Relaxed structures from a DFT study of interstitial B at the perfect 60° dislocation in Si (Fd-3m)

They can include metastable forms and reference structures, such as a clean host or a free molecule. Learned potentials proposed many of the starting structures, and made any amorphous part.

The host after the guest has left (Si576), relaxed in r2SCAN:
576
Lattice="18.2425 -18.9558 -1.0481 21.6862 18.9558 0.6063 0 0 15.3992" pbc="T T T"
Si 23.891 -0.324 -0.225
Si 25.985 0.667 -0.242
Si 17.636 -2.759 -0.056
Si 19.814 -16.19 0.005
Si 22.101 -15.392 0.02
Si 15.486 -3.602 0.009
Si 22.155 -3.513 -0.029
Si 24.373 -2.664 0.006
Si 15.447 -15.435 0.05
Si 15.619 -13.085 0.123
Si 22.27 -13.023 0.072
Si 24.545 -12.26 0.115
Si 17.83 -12.244 0.082
Si 17.892 -9.883 0.103
Si 24.601 -9.863 0.117
Si 20.108 -9.066 0.083
Si 13.501 -6.848 0.142
Si 20.073 -6.699 0.053
Si 15.643 -5.957 0.088
Si 22.29 -5.885 0.057
Si 11.307 -3.186 0.141
Si 13.529 -9.17 0.169
Si 26.856 -9.068 0.181
Si 26.871 -6.64 0.154
Si 11.33 -9.913 0.329
Si 29.152 -5.861 0.279
Si 29.23 -3.467 0.306
Si 10.898 -0.938 0.331
Si 31.613 -2.699 0.416
Si 9.135 -6.15 0.475
Si 32.265 -0.379 0.466
Si 38.799 -0.417 0.508
Si 34.52 0.378 0.523
Si 6.921 -6.791 0.594
Si 9.153 -3.864 0.584
Si 34.906 2.719 0.706
Si 5 -2.742 0.753
Si 30.756 3.778 0.866
Si 33 6.73 0.863
Si 5.44 -0.406 0.967
Si 7.715 0.311 1.039
Si 1.147 0.422 0.969
Si 30.787 6.075 0.975
Si 8.396 2.623 1.135
Si 28.599 9.858 1.124
Si 29.068 0.659 1.161
Si 28.642 2.963 1.182
Si 10.836 3.289 1.346
Si 10.837 5.744 1.304
Si 26.429 6.82 1.311
Si 13.092 9.052 1.332
Si 26.398 9.139 1.292
Si 24.307 13.079 1.343
Si 17.668 5.914 1.433
Si 24.26 6.011 1.403
Si 13.091 6.629 1.367
Si 19.876 6.721 1.427
Si 19.833 9.082 1.4
Si 15.348 9.854 1.382
Si 22.041 9.896 1.37
Si 15.406 12.246 1.387
Si 22.1 12.253 1.392
Si 17.676 13.02 1.417
Si 24.466 15.429 1.415
Si 15.615 2.724 1.497
Si 22.268 2.772 1.543
Si 17.819 3.55 1.512
Si 24.377 3.68 1.519
Si 17.85 15.387 1.469
Si 20.129 16.196 1.474
Si 13.978 -0.461 1.677
Si 20.564 -0.396 1.714
Si 27.108 -0.32 1.747
Si 16.115 0.388 1.664
Si 22.743 0.437 1.707
Si 18.738 -15.394 1.938
Si 18.777 -3.558 1.882
Si 14.383 -2.813 1.928
Si 20.965 -2.742 1.874
Si 16.497 -16.234 1.957
Si 18.917 -13.034 1.997
Si 21.158 -12.232 1.996
Si 21.218 -9.864 2.008
Si 16.794 -9.098 2.034
Si 23.456 -9.074 2.03
Si 16.748 -6.743 2.011
Si 23.426 -6.694 1.997
Si 18.935 -5.919 1.97
Si 25.66 -5.885 2.045
Si 12.372 -3.917 2.045
Si 25.553 -3.503 1.969
Si 27.79 -2.638 2.033
Si 14.561 -12.274 2.06
Si 14.608 -9.934 2.09
Si 27.977 -9.922 2.129
Si 12.439 -6.201 2.119
Si 30.269 -6.685 2.209
Si 10.234 -9.182 2.292
Si 32.549 -5.915 2.276
Si 32.699 -3.535 2.334
Si 31.181 0.635 2.293
Si 10.234 -6.879 2.359
Si 35.023 -2.776 2.368
Si 35.516 -0.442 2.446
Si 5.874 -5.964 2.542
Si 8.137 -2.954 2.545
Si 37.776 0.381 2.456
Si 5.95 -3.637 2.643
Si 31.719 2.891 2.742
Si 33.925 3.586 2.661
Si 10.852 -0.906 2.777
Si 34.04 5.92 2.762
Si 2.192 -0.384 2.895
Si 4.481 0.412 2.935
Si 29.708 6.801 2.947
Si 8.575 -0.671 2.959
Si 4.946 2.751 2.994
Si 29.695 9.108 3.017
Si 7.293 3.47 3.062
Si 7.414 5.862 3.098
Si 27.66 3.62 3.239
Si 27.558 5.973 3.174
Si 9.704 6.599 3.207
Si 25.308 9.944 3.209
Si 12.142 2.621 3.326
Si 14.279 5.873 3.313
Si 16.512 6.69 3.346
Si 23.163 6.776 3.323
Si 16.483 9.068 3.316
Si 23.125 9.12 3.296
Si 11.979 9.861 3.261
Si 18.717 9.866 3.325
Si 18.781 12.232 3.339
Si 25.352 12.27 3.25
Si 21.017 13.045 3.327
Si 25.534 2.8 3.386
Si 14.387 3.49 3.386
Si 21.143 3.572 3.446
Si 20.992 5.932 3.357
Si 21.2 15.403 3.388
Si 23.441 16.235 3.366
Si 12.692 0.302 3.505
Si 18.97 2.752 3.463
Si 17.231 -0.422 3.627
Si 19.395 0.409 3.614
Si 23.893 -0.392 3.683
Si 26.045 0.481 3.674
Si 22.116 -3.55 3.828
Si 17.648 -2.764 3.799
Si 19.807 -16.188 3.856
Si 15.452 -15.433 3.896
Si 22.093 -15.387 3.87
Si 22.263 -13.022 3.921
Si 17.831 -12.25 3.933
Si 20.1 -9.081 3.933
Si 20.055 -6.715 3.903
Si 15.649 -5.958 3.942
Si 22.268 -5.917 3.909
Si 15.5 -3.602 3.853
Si 11.231 -3.008 3.856
Si 24.33 -2.735 3.859
Si 15.62 -13.08 3.967
Si 24.539 -12.26 3.964
Si 17.887 -9.889 3.954
Si 24.591 -9.867 3.966
Si 13.543 -9.189 4.049
Si 26.849 -9.073 4.032
Si 13.52 -6.878 4.046
Si 26.846 -6.648 3.994
Si 29.089 -3.316 4.021
Si 29.101 -5.771 4.063
Si 11.337 -9.916 4.187
Si 31.526 -2.664 4.212
Si 32.091 -0.336 4.231
Si 9.144 -6.107 4.312
Si 34.42 0.396 4.335
Si 6.929 -6.765 4.434
Si 9.145 -3.807 4.409
Si 38.813 -0.424 4.369
Si 5.028 -2.744 4.617
Si 34.911 2.726 4.555
Si 30.786 3.768 4.746
Si 33.007 6.731 4.724
Si 1.137 0.426 4.818
Si 30.794 6.068 4.839
Si 5.541 -0.418 4.857
Si 7.885 0.29 4.976
Si 8.427 2.629 4.997
Si 28.603 9.88 4.965
Si 26.432 6.823 5.067
Si 26.401 9.145 5.09
Si 10.851 3.296 5.205
Si 10.842 5.747 5.161
Si 24.286 5.956 5.215
Si 13.097 6.62 5.228
Si 13.098 9.036 5.198
Si 19.831 9.083 5.249
Si 15.352 9.844 5.241
Si 22.034 9.913 5.219
Si 15.415 12.231 5.25
Si 22.099 12.266 5.244
Si 24.312 13.085 5.194
Si 15.595 2.722 5.345
Si 28.694 2.964 5.251
Si 24.433 3.599 5.298
Si 17.66 5.91 5.283
Si 19.867 6.719 5.274
Si 17.682 13.012 5.274
Si 17.863 15.376 5.33
Si 24.483 15.435 5.273
Si 20.136 16.191 5.329
Si 22.286 2.761 5.367
Si 17.803 3.542 5.362
Si 13.849 -0.506 5.499
Si 16.015 0.376 5.497
Si 22.694 0.418 5.548
Si 20.539 -0.411 5.56
Si 18.77 -3.569 5.742
Si 20.951 -2.755 5.732
Si 27.238 -0.318 5.663
Si 16.491 -16.23 5.811
Si 18.736 -15.397 5.795
Si 18.936 -5.927 5.826
Si 12.304 -3.745 5.81
Si 25.548 -3.499 5.823
Si 14.391 -2.814 5.768
Si 18.915 -13.037 5.853
Si 14.584 -12.28 5.919
Si 21.157 -12.234 5.851
Si 21.215 -9.866 5.862
Si 16.8 -9.096 5.888
Si 23.455 -9.077 5.884
Si 16.752 -6.741 5.866
Si 23.422 -6.697 5.851
Si 12.396 -6.07 5.937
Si 25.658 -5.883 5.898
Si 27.796 -2.633 5.897
Si 14.628 -9.954 5.952
Si 27.974 -9.912 5.978
Si 30.237 -6.613 6.017
Si 10.241 -9.153 6.136
Si 32.531 -5.883 6.106
Si 32.656 -3.496 6.142
Si 10.229 -6.85 6.2
Si 35.001 -2.762 6.197
Si 31.364 0.64 6.222
Si 35.473 -0.425 6.256
Si 37.755 0.387 6.289
Si 5.893 -5.961 6.398
Si 8.198 -2.954 6.418
Si 29.084 0.89 6.38
Si 5.994 -3.629 6.508
Si 33.983 3.615 6.526
Si 31.796 2.928 6.618
Si 34.063 5.941 6.621
Si 2.175 -0.384 6.729
Si 4.444 0.423 6.746
Si 4.944 2.756 6.836
Si 29.701 6.842 6.79
Si 8.776 -0.728 6.916
Si 7.293 3.485 6.904
Si 7.412 5.873 6.945
Si 29.701 9.142 6.861
Si 27.491 6.177 7.012
Si 25.321 9.93 7.036
Si 27.553 3.893 7.055
Si 9.703 6.609 7.056
Si 23.172 6.767 7.128
Si 23.133 9.114 7.122
Si 11.965 9.905 7.091
Si 25.367 12.262 7.089
Si 12.144 2.591 7.187
Si 25.536 2.811 7.222
Si 14.384 3.477 7.245
Si 14.279 5.86 7.172
Si 20.997 5.928 7.195
Si 16.511 6.681 7.2
Si 16.485 9.058 7.17
Si 18.719 9.86 7.177
Si 18.784 12.225 7.193
Si 21.017 13.042 7.181
Si 21.201 15.398 7.24
Si 23.435 16.234 7.212
Si 18.973 2.75 7.299
Si 21.148 3.567 7.271
Si 12.756 0.277 7.428
Si 17.219 -0.42 7.45
Si 23.814 -0.391 7.511
Si 19.39 0.405 7.454
Si 25.948 0.459 7.48
Si 19.814 -16.192 7.709
Si 22.101 -15.393 7.723
Si 15.49 -3.598 7.714
Si 22.12 -3.548 7.683
Si 17.642 -2.759 7.651
Si 24.328 -2.724 7.712
Si 15.459 -15.434 7.766
Si 15.622 -13.084 7.833
Si 22.268 -13.024 7.775
Si 24.544 -12.26 7.819
Si 17.831 -12.248 7.789
Si 17.887 -9.888 7.809
Si 24.595 -9.863 7.82
Si 20.1 -9.079 7.788
Si 13.507 -6.837 7.845
Si 20.057 -6.715 7.76
Si 26.851 -6.634 7.847
Si 15.649 -5.952 7.791
Si 22.27 -5.914 7.764
Si 11.309 -3.185 7.842
Si 13.54 -9.156 7.872
Si 26.852 -9.062 7.884
Si 29.106 -5.749 7.919
Si 29.108 -3.292 7.889
Si 11.34 -9.888 8.034
Si 10.899 -0.937 8.031
Si 31.555 -2.646 8.064
Si 32.227 -0.339 8.141
Si 9.137 -6.148 8.177
Si 38.802 -0.418 8.213
Si 34.499 0.39 8.216
Si 6.922 -6.788 8.295
Si 9.154 -3.862 8.285
Si 34.921 2.727 8.426
Si 5.004 -2.745 8.452
Si 30.777 3.838 8.575
Si 33.014 6.762 8.569
Si 5.441 -0.407 8.667
Si 7.716 0.311 8.738
Si 1.15 0.42 8.673
Si 30.798 6.124 8.681
Si 29.033 0.943 8.83
Si 8.395 2.624 8.836
Si 28.599 9.861 8.827
Si 28.605 3.195 8.971
Si 10.836 3.292 9.048
Si 10.836 5.748 9.007
Si 24.256 5.996 9.048
Si 26.391 6.885 8.951
Si 13.088 9.062 9.032
Si 26.38 9.186 8.962
Si 24.314 13.07 9.036
Si 24.38 3.656 9.086
Si 17.672 5.912 9.132
Si 13.089 6.635 9.07
Si 19.88 6.718 9.12
Si 19.838 9.079 9.097
Si 15.348 9.855 9.081
Si 22.046 9.894 9.063
Si 15.406 12.245 9.081
Si 22.104 12.25 9.09
Si 17.677 13.019 9.115
Si 24.472 15.423 9.113
Si 15.616 2.721 9.198
Si 22.264 2.768 9.208
Si 17.82 3.547 9.21
Si 17.855 15.386 9.162
Si 20.133 16.196 9.173
Si 13.977 -0.46 9.379
Si 20.542 -0.401 9.426
Si 27.178 -0.266 9.426
Si 16.114 0.386 9.367
Si 22.712 0.433 9.422
Si 18.745 -15.392 9.645
Si 18.782 -3.559 9.596
Si 14.384 -2.811 9.631
Si 20.972 -2.743 9.594
Si 16.506 -16.234 9.668
Si 18.922 -13.031 9.703
Si 21.164 -12.226 9.701
Si 21.224 -9.856 9.713
Si 16.792 -9.098 9.74
Si 23.464 -9.06 9.735
Si 16.748 -6.743 9.718
Si 23.438 -6.677 9.704
Si 18.936 -5.92 9.68
Si 12.373 -3.913 9.748
Si 25.574 -3.464 9.679
Si 14.556 -12.271 9.766
Si 14.606 -9.934 9.795
Si 27.977 -9.904 9.83
Si 12.442 -6.196 9.822
Si 25.674 -5.854 9.751
Si 27.813 -2.571 9.763
Si 30.246 -6.608 9.866
Si 10.237 -9.168 9.997
Si 32.541 -5.89 9.952
Si 32.683 -3.51 9.979
Si 35.015 -2.767 10.045
Si 31.151 0.684 9.953
Si 10.237 -6.868 10.064
Si 35.503 -0.434 10.136
Si 5.874 -5.964 10.244
Si 8.136 -2.954 10.246
Si 37.77 0.384 10.154
Si 5.949 -3.637 10.345
Si 31.703 2.904 10.448
Si 33.913 3.597 10.37
Si 10.852 -0.903 10.476
Si 34.032 5.925 10.468
Si 2.196 -0.391 10.596
Si 4.484 0.412 10.636
Si 8.574 -0.67 10.659
Si 4.949 2.752 10.696
Si 29.703 6.822 10.657
Si 29.702 9.126 10.727
Si 7.296 3.474 10.764
Si 7.417 5.868 10.801
Si 27.519 3.901 10.904
Si 27.491 6.184 10.86
Si 9.706 6.611 10.909
Si 11.968 9.911 10.94
Si 25.307 9.945 10.91
Si 12.145 2.623 11.026
Si 25.462 2.916 11.003
Si 14.283 5.875 11.011
Si 16.517 6.691 11.045
Si 23.171 6.759 10.995
Si 16.486 9.069 11.013
Si 23.129 9.107 10.982
Si 18.723 9.863 11.023
Si 18.784 12.23 11.036
Si 25.351 12.269 10.952
Si 21.022 13.039 11.026
Si 14.39 3.492 11.086
Si 21.152 3.575 11.128
Si 20.994 5.932 11.051
Si 21.202 15.398 11.087
Si 23.446 16.226 11.066
Si 12.691 0.304 11.206
Si 18.978 2.752 11.156
Si 17.223 -0.426 11.334
Si 19.384 0.407 11.322
Si 26.046 0.646 11.263
Si 23.931 -0.33 11.379
Si 22.176 -3.509 11.549
Si 17.641 -2.77 11.504
Si 19.816 -16.187 11.558
Si 15.444 -15.432 11.599
Si 22.1 -15.382 11.572
Si 22.272 -13.014 11.623
Si 17.832 -12.243 11.636
Si 20.111 -9.064 11.637
Si 20.078 -6.695 11.609
Si 15.636 -5.972 11.646
Si 22.299 -5.88 11.618
Si 15.493 -3.612 11.557
Si 11.229 -3.004 11.556
Si 24.409 -2.661 11.59
Si 15.618 -13.079 11.669
Si 24.545 -12.247 11.667
Si 17.895 -9.882 11.657
Si 24.604 -9.848 11.669
Si 26.858 -9.045 11.737
Si 13.505 -6.901 11.749
Si 26.87 -6.607 11.699
Si 29.176 -3.277 11.744
Si 13.514 -9.22 11.751
Si 29.121 -5.738 11.77
Si 11.302 -9.964 11.888
Si 31.574 -2.659 11.885
Si 32.064 -0.32 11.903
Si 9.143 -6.101 12.016
Si 34.4 0.402 12.022
Si 6.929 -6.759 12.139
Si 9.144 -3.802 12.111
Si 38.811 -0.424 12.064
Si 5.026 -2.745 12.318
Si 34.899 2.723 12.254
Si 30.613 3.606 12.448
Si 32.938 6.666 12.424
Si 1.138 0.426 12.515
Si 30.715 5.949 12.538
Si 5.542 -0.419 12.557
Si 7.886 0.29 12.676
Si 8.43 2.629 12.696
Si 28.6 9.888 12.673
Si 28.386 2.988 12.832
Si 26.41 6.876 12.819
Si 26.389 9.183 12.82
Si 10.853 3.3 12.904
Si 10.845 5.751 12.858
Si 24.271 5.986 12.919
Si 13.097 6.634 12.917
Si 13.094 9.057 12.878
Si 19.835 9.08 12.949
Si 15.35 9.855 12.931
Si 22.044 9.896 12.918
Si 15.407 12.246 12.934
Si 22.102 12.253 12.943
Si 24.315 13.073 12.903
Si 15.604 2.724 13.044
Si 24.412 3.642 12.991
Si 17.667 5.911 12.983
Si 19.876 6.717 12.976
Si 17.678 13.015 12.965
Si 17.853 15.38 13.015
Si 24.483 15.426 12.978
Si 20.13 16.19 13.022
Si 22.277 2.786 13.067
Si 17.816 3.544 13.062
Si 13.845 -0.506 13.2
Si 16.01 0.376 13.2
Si 22.708 0.45 13.24
Si 27.375 0.861 13.203
Si 20.553 -0.398 13.257
Si 18.777 -3.565 13.441
Si 20.962 -2.741 13.431
Si 16.496 -16.226 13.506
Si 18.743 -15.387 13.491
Si 18.928 -13.023 13.55
Si 21.173 -12.21 13.55
Si 18.936 -5.925 13.524
Si 12.3 -3.748 13.509
Si 14.384 -2.815 13.467
Si 14.547 -12.312 13.614
Si 14.61 -9.979 13.65
Si 21.244 -9.831 13.562
Si 16.786 -9.107 13.586
Si 23.492 -9.021 13.585
Si 16.749 -6.749 13.564
Si 23.493 -6.614 13.555
Si 12.391 -6.075 13.636
Si 25.754 -5.749 13.609
Si 25.742 -3.292 13.568
Si 27.98 -9.91 13.674
Si 30.252 -6.626 13.718
Si 10.236 -9.161 13.835
Si 32.539 -5.883 13.805
Si 32.672 -3.495 13.842
Si 28.199 -2.559 13.791
Si 10.226 -6.856 13.9
Si 35.008 -2.761 13.895
Si 35.468 -0.423 13.944
Si 31.263 0.473 13.944
Si 37.753 0.39 13.982
Si 5.889 -5.957 14.101
Si 8.195 -2.952 14.12
Si 5.991 -3.627 14.209
Si 33.881 3.538 14.209
Si 29.057 -0.296 14.28
Si 31.665 2.799 14.31
Si 34.017 5.879 14.312
Si 2.174 -0.385 14.426
Si 4.444 0.423 14.445
Si 4.948 2.756 14.535
Si 29.702 6.826 14.489
Si 8.775 -0.727 14.616
Si 7.296 3.486 14.602
Si 7.416 5.874 14.643
Si 29.701 9.13 14.559
Si 27.503 6.172 14.74
Si 27.522 3.889 14.79
Si 9.707 6.611 14.754
Si 23.134 9.11 14.836
Si 11.974 9.9 14.785
Si 25.323 9.925 14.777
Si 25.366 12.26 14.81
Si 12.147 2.591 14.884
Si 14.386 3.482 14.94
Si 14.279 5.867 14.864
Si 20.999 5.933 14.907
Si 16.512 6.686 14.896
Si 23.177 6.762 14.856
Si 16.482 9.065 14.864
Si 18.718 9.862 14.875
Si 18.779 12.228 14.888
Si 21.015 13.037 14.878
Si 21.193 15.395 14.936
Si 23.429 16.233 14.91
Si 18.984 2.755 15.006
Si 25.445 2.952 15.002
Si 21.161 3.575 14.989
Si 17.223 -0.418 15.148
Si 12.754 0.277 15.128
Si 19.397 0.409 15.152
